Relaxed structures from a DFT study of the reaction O-H* + Hf(MeCp)2Me(OMe) → O-Hf(MeCp)Me(OMe)* + MeCpH (first ligand exchange) on hydroxylated monoclinic HfO2(-111), with 2.3 terminal OH and 2.3 bridging OH per nm²

They can include metastable forms and reference structures, such as a clean host or a free molecule. Learned potentials proposed many of the starting structures, and made any amorphous part.

A slab (C8H24Hf37O79), relaxed in r2SCAN+rVV10 with the first 45 atoms held:
148
Lattice="11.8704 0 0 -4.9449 11.0328 0 0 0 30" pbc="T T F"
H 5.751 0.775 6.004
H 0.148 4.439 6
H 6.411 8.122 6.001
O 6.536 0.742 6.556
O 0.933 4.409 6.553
O 7.196 8.091 6.554
H 7.313 2.317 6.789
H 1.708 5.995 6.787
H -3.897 9.674 6.787
O 7.827 3.063 7.194
O 2.221 6.74 7.193
O -3.384 10.418 7.194
O 10.59 0.437 7.717
O 4.985 4.115 7.717
O -0.62 7.793 7.717
O 4.18 0.523 7.891
O -1.425 4.201 7.891
O 4.84 7.878 7.891
O 1.743 1.992 8.309
Hf 9.5 2.307 8.263
O 8.008 5.67 8.308
Hf 3.895 5.984 8.263
O 2.403 9.348 8.307
Hf -1.71 9.662 8.263
Hf 6.26 0.164 8.485
O 8.253 0.694 8.528
Hf 3.756 2.563 8.468
Hf 0.655 3.841 8.484
O 2.648 4.372 8.528
Hf -1.849 6.241 8.467
Hf 6.92 7.519 8.484
O -2.957 8.05 8.527
Hf 4.416 9.918 8.467
Hf 0.508 0.409 8.787
Hf 6.774 4.087 8.787
Hf 1.168 7.764 8.787
O 5.817 2.116 9.188
O 0.213 5.793 9.187
O 6.478 9.47 9.187
O -0.556 2.245 9.378
O 5.71 5.923 9.378
O 0.104 9.6 9.378
O 8.502 3.201 9.728
O 2.897 6.879 9.728
O -2.708 10.556 9.728
O 3.695 2.753 10.431
O -1.908 6.447 10.438
O 4.36 10.118 10.432
O 6.607 0.145 10.789
O 1.005 3.822 10.788
O 7.281 7.503 10.797
O 0.208 0.295 10.938
O 6.473 3.979 10.936
O 0.864 7.661 10.945
Hf 5.493 1.973 11.29
Hf -0.123 5.663 11.311
Hf 6.154 9.331 11.292
Hf -0.269 2.273 11.539
Hf 6 5.958 11.541
O 4.226 0.412 11.633
O -1.383 4.086 11.613
O 4.886 7.771 11.614
Hf 0.388 9.634 11.594
O 9.623 1.679 11.665
Hf 8.511 3.489 11.748
O 4.019 5.363 11.665
Hf 2.903 7.18 11.744
O -1.585 9.031 11.689
Hf -2.687 10.846 11.753
Hf 8.358 0.12 11.977
Hf 2.756 3.803 11.965
Hf -2.827 7.456 12.007
O 1.775 1.782 12.357
O 8.039 5.467 12.363
O 2.428 9.16 12.353
O 7.227 1.946 12.502
O 1.632 5.637 12.495
O -3.967 9.307 12.51
O 4.559 3.015 12.831
O 5.211 10.369 12.836
O -1.06 6.656 12.877
O -0.282 2.528 13.568
O 5.984 6.207 13.571
O 0.352 9.868 13.633
O 8.797 3.491 13.905
O 3.207 7.199 13.904
O 2.418 3.682 14.043
O -2.386 10.869 13.971
O -3.16 7.334 14.118
O 3.093 11.026 14.078
Hf 1.469 1.686 14.496
Hf 7.733 5.344 14.498
Hf 2.109 9.034 14.498
O 6.244 8.748 14.695
O 5.596 1.416 14.798
Hf 7.592 1.926 14.808
Hf 4.495 3.253 14.782
O -0.007 5.047 14.765
Hf 1.987 5.605 14.776
Hf -3.66 9.293 14.755
Hf 5.137 10.566 14.798
Hf -1.114 6.839 14.907
O 0.228 0.097 14.997
Hf -1.267 3.442 15.033
O 6.513 3.781 15.007
Hf 4.995 7.153 15.019
O 0.912 7.431 14.98
Hf -0.605 10.897 15.172
O 9.665 1.56 15.422
O 4.06 5.26 15.403
O 3.251 1.764 15.521
O -1.535 8.898 15.51
O 9.5 5.261 15.556
O 3.934 9.013 15.566
O 0.42 2.698 16.099
O 6.678 6.401 16.101
O 1.192 10.062 16.08
H 0.943 3.454 16.48
H 7.205 7.14 16.48
H 1.703 10.784 16.517
O 1.736 4.974 16.708
O -3.795 8.731 16.684
O 7.346 1.388 16.764
H -0.197 6.286 16.898
H 2.549 4.938 17.219
H 8.167 1.36 17.263
O -1.201 10.709 17.253
C -0.864 6.872 17.548
Hf -2.09 8.839 17.598
H 5.082 1.205 17.671
C 4.158 0.773 18.071
H 3.379 1.538 18.085
H -1.391 6.109 18.124
H -0.099 7.299 18.219
H 6.14 8.805 18.383
H 6.553 10.516 18.517
C 6.577 9.557 19.04
H 4.363 0.433 19.085
H 7.926 6.964 19.425
C -3.9 9.188 19.421
H 2.035 0.126 19.608
C -3.39 7.879 19.588
C -2.839 10.083 19.673
H 5.946 9.641 19.929
C -2.041 7.971 20.005
C -1.688 9.332 20.044
H -1.389 7.143 20.229
H -0.723 9.725 20.329

A slab (C8H24Hf37O79), relaxed in r2SCAN+rVV10 with the first 45 atoms held:
148
Lattice="11.8704 0 0 -4.9449 11.0328 0 0 0 30" pbc="T T F"
H 5.751 0.775 6.004
H 0.148 4.439 6
H 6.411 8.122 6.001
O 6.536 0.742 6.556
O 0.933 4.409 6.553
O 7.196 8.091 6.554
H 7.313 2.317 6.789
H 1.708 5.995 6.787
H -3.897 9.674 6.787
O 7.827 3.063 7.194
O 2.221 6.74 7.193
O -3.384 10.418 7.194
O 10.59 0.437 7.717
O 4.985 4.115 7.717
O -0.62 7.793 7.717
O 4.18 0.523 7.891
O -1.425 4.201 7.891
O 4.84 7.878 7.891
O 1.743 1.992 8.309
Hf 9.5 2.307 8.263
O 8.008 5.67 8.308
Hf 3.895 5.984 8.263
O 2.403 9.348 8.307
Hf -1.71 9.662 8.263
Hf 6.26 0.164 8.485
O 8.253 0.694 8.528
Hf 3.756 2.563 8.468
Hf 0.655 3.841 8.484
O 2.648 4.372 8.528
Hf -1.849 6.241 8.467
Hf 6.92 7.519 8.484
O -2.957 8.05 8.527
Hf 4.416 9.918 8.467
Hf 0.508 0.409 8.787
Hf 6.774 4.087 8.787
Hf 1.168 7.764 8.787
O 5.817 2.115 9.188
O 0.213 5.793 9.187
O 6.478 9.47 9.187
O -0.555 2.245 9.378
O 5.71 5.923 9.378
O 0.105 9.6 9.378
O 8.502 3.201 9.729
O 2.897 6.879 9.728
O -2.708 10.556 9.728
O 3.692 2.748 10.432
O -1.91 6.44 10.435
O 4.364 10.12 10.434
O 6.603 0.144 10.797
O 1.007 3.82 10.784
O 7.277 7.512 10.796
O 0.211 0.294 10.941
O 6.468 3.977 10.932
O 0.86 7.66 10.944
Hf 5.492 1.975 11.294
Hf -0.115 5.654 11.296
Hf 6.15 9.335 11.293
Hf -0.264 2.271 11.542
Hf 5.993 5.954 11.536
O -1.378 4.085 11.616
O 4.886 7.771 11.617
Hf 0.383 9.632 11.612
O 4.228 0.409 11.651
O 9.631 1.675 11.669
Hf 8.514 3.483 11.744
O 4.017 5.366 11.662
Hf 2.897 7.18 11.744
O -1.598 9.028 11.677
Hf -2.682 10.849 11.76
Hf 8.356 0.121 11.98
Hf 2.756 3.806 11.971
Hf -2.843 7.459 11.987
O 8.036 5.46 12.344
O 2.434 9.161 12.345
O 1.779 1.78 12.365
O 7.234 1.952 12.493
O 1.623 5.641 12.489
O -3.971 9.316 12.538
O 4.559 3.024 12.828
O 5.217 10.352 12.845
O -1.062 6.664 12.857
O -0.276 2.53 13.57
O 5.986 6.207 13.568
O 0.325 9.798 13.65
O 8.808 3.5 13.91
O 3.193 7.187 13.906
O 2.416 3.702 14.04
O -2.379 10.855 13.992
O -3.188 7.323 14.083
O 3.097 11.027 14.069
Hf 1.478 1.684 14.508
Hf 7.743 5.333 14.476
Hf 2.101 9.032 14.487
Hf -3.632 9.293 14.744
O 5.601 1.432 14.785
Hf 7.592 1.923 14.821
Hf 4.499 3.263 14.785
O -0.015 5.047 14.766
Hf 1.979 5.602 14.806
Hf -1.115 6.841 14.835
O 6.282 8.736 14.767
Hf 5.144 10.563 14.802
O 0.24 0.084 15.003
Hf -1.26 3.434 15.034
O 6.521 3.785 14.987
Hf 4.987 7.14 15.01
O 0.894 7.424 15.03
Hf -0.59 10.935 15.243
O 9.681 1.549 15.409
O 4.06 5.274 15.42
O 3.249 1.802 15.496
O 3.945 8.999 15.543
O -2.364 5.299 15.565
O -1.69 8.778 15.577
O 1.263 10.077 16.04
O 0.416 2.693 16.099
O 6.683 6.35 16.096
H 0.94 3.437 16.502
H 7.239 6.996 16.556
H 1.713 10.78 16.558
O 1.711 4.973 16.723
O 7.367 1.425 16.768
O -3.85 8.951 16.89
H -0.543 6.139 17.214
H 5.973 8.75 17.166
O -1.031 10.804 17.161
H 8.171 1.411 17.292
H 2.49 4.924 17.284
C 6.832 9.246 17.623
H 6.651 10.326 17.639
H 1.09 8.175 17.806
Hf -1.867 9.207 17.76
H 8.707 5.536 17.928
C -0.731 6.901 17.964
C 0.201 7.899 18.351
H 6.929 8.904 18.651
H 1.484 0.257 18.814
C 8.926 5.915 18.927
C -1.79 6.864 18.912
H 8.023 6.383 19.325
C -2.942 10.454 19.3
C -0.285 8.496 19.528
H 9.144 5.054 19.565
C -1.512 7.863 19.87
H -2.122 10.905 19.875
H -3.627 10.013 20.031
H 0.17 9.321 20.056
H -2.131 8.107 20.72
